Relaxed structures: I4/mmm In(101) on I-4 Zr3Te(110)

5 cells of In(101) on 1 of Zr3Te(110), with [10-1] along [001]; the film is strained by −2.0% and −2.8% in the plane and +4.0% along its normal. The learned potential PET-MAD placed the film on the substrate, for up to three pairs of terminations. DFT then relaxed up to 6 Å on each side of the interface, with the rest of the substrate held and the rest of the film rigid, and the same atoms of each slab alone.

The interface (In25Te8Zr24), relaxed in r2SCAN+rVV10:
57
Lattice="5.649 0 0 2.8245 8.0364 0 0 0 40.96" pbc="T T F"
Te 1.093 1.332 6.527
Te 7.21 6 7.075
Zr 3.91 0.934 7.475
Zr 4.361 6.733 7.817
Zr 5.786 3.671 8.095
Zr 2.803 4.289 9.441
Zr 1.526 1.289 9.57
Zr 6.93 7.059 9.901
Te 4.37 1.967 10.104
Te 4.101 6.625 10.66
Zr 5.863 4.206 11.179
Zr 5.724 0.776 12.431
Zr 2.609 2.53 12.514
Zr 2.609 5.507 12.847
Zr 5.724 7.26 12.93
Zr 5.865 3.852 14.169
Te 4.106 1.44 14.739
Te 4.367 6.077 15.258
Zr 1.289 0.984 15.409
Zr 7.184 6.747 15.715
Zr 2.75 3.769 15.923
Zr 5.584 4.268 17.465
Zr 4.386 1.294 17.682
Zr 4.127 7.067 17.997
Te 1.577 1.969 18.11
Te 6.951 6.604 18.64
Zr 3.053 4.179 19.245
Zr 2.909 0.779 20.445
Zr 5.574 2.516 20.535
Zr 5.423 5.482 20.796
Zr 2.903 7.225 20.966
Zr 2.796 3.901 22.105
In 1.417 1.163 22.996
In 4.234 1.276 23.095
In 6.916 6.463 23.344
In 5.65 3.776 23.379
In 4.078 6.259 23.71
In 2.733 3.241 25.33
In 5.481 8.02 25.925
In 5.503 1.436 26.073
In 5.473 4.581 26.321
In 2.516 6.225 26.358
In 3.218 1.133 28.979
In 6.043 2.74 28.979
In 3.218 4.347 28.979
In 6.043 5.954 28.979
In 3.218 7.562 28.979
In 1.359 1.125 31.742
In 4.184 2.732 31.742
In 7.008 4.339 31.742
In 4.184 5.947 31.742
In 7.008 7.554 31.742
In 5.15 1.127 34.514
In 2.325 2.734 34.514
In 5.15 4.342 34.514
In 2.325 5.949 34.514
In 5.15 7.556 34.514

The strained slab of I4/mmm In(101) alone (In25), relaxed in r2SCAN+rVV10:
25
Lattice="5.649 0 0 2.8245 8.0364 0 0 0 25.6" pbc="T T F"
In 1.51 1.266 7.317
In 4.333 2.872 7.324
In 7.16 4.479 7.33
In 4.337 6.085 7.325
In 7.159 7.692 7.317
In 5.259 1.242 10.047
In 5.259 7.673 10.049
In 2.433 2.849 10.054
In 5.257 4.457 10.053
In 2.434 6.067 10.054
In 3.369 1.221 12.799
In 6.194 2.828 12.799
In 3.369 4.436 12.799
In 6.194 6.043 12.799
In 3.369 7.65 12.799
In 1.51 1.213 15.562
In 4.335 2.82 15.562
In 7.159 4.428 15.562
In 4.335 6.035 15.562
In 7.159 7.642 15.562
In 5.301 1.216 18.334
In 2.476 2.823 18.334
In 5.301 4.43 18.334
In 2.476 6.037 18.334
In 5.301 7.645 18.334

The interface (In25Te8Zr24), relaxed in r2SCAN+rVV10:
57
Lattice="5.649 0 0 2.8245 8.0364 0 0 0 40.96" pbc="T T F"
Te 4.37 2.056 6.703
Zr 2.596 4.407 6.729
Zr 1.516 1.403 6.917
Zr 7.032 7.237 7.379
Te 4.213 6.648 7.605
Zr 5.861 4.184 8.297
Zr 5.713 0.875 9.489
Zr 2.692 2.586 9.484
Zr 2.622 5.569 9.912
Zr 5.705 7.304 10.046
Zr 5.865 3.852 11.238
Te 4.106 1.44 11.808
Te 4.367 6.077 12.327
Zr 1.289 0.984 12.478
Zr 7.184 6.747 12.784
Zr 2.75 3.769 12.991
Zr 5.574 4.268 14.543
Zr 4.36 1.29 14.751
Zr 4.114 7.053 15.057
Te 1.543 1.96 15.208
Te 6.931 6.596 15.727
Zr 3.018 4.193 16.264
Zr 2.935 0.792 17.563
Zr 5.438 2.549 17.662
Zr 5.354 5.487 17.874
Zr 2.946 7.341 17.969
Zr 2.965 3.945 19.265
Te 1.346 1.43 19.899
Te 7.026 6.318 20.131
Zr 4.207 1.113 20.814
Zr 5.594 3.877 20.821
Zr 4.233 6.725 20.935
In 2.821 3.865 22.284
In 2.544 0.629 23.336
In 5.448 2.274 23.402
In 2.514 7.126 23.375
In 5.447 5.426 23.464
In 1.721 2.295 25.875
In 4.467 3.839 25.922
In 7.403 5.438 25.906
In 4.53 0.656 25.978
In 4.548 7.077 25.987
In 4.554 0.684 28.973
In 1.73 2.292 28.973
In 4.554 3.899 28.973
In 7.379 5.506 28.973
In 4.554 7.114 28.973
In 0.764 0.692 31.735
In 3.589 2.3 31.735
In 6.413 3.907 31.735
In 3.589 5.514 31.735
In 6.413 7.121 31.735
In 2.623 0.69 34.507
In 5.447 2.297 34.507
In 2.623 3.904 34.507
In 5.447 5.512 34.507
In 2.623 7.119 34.507
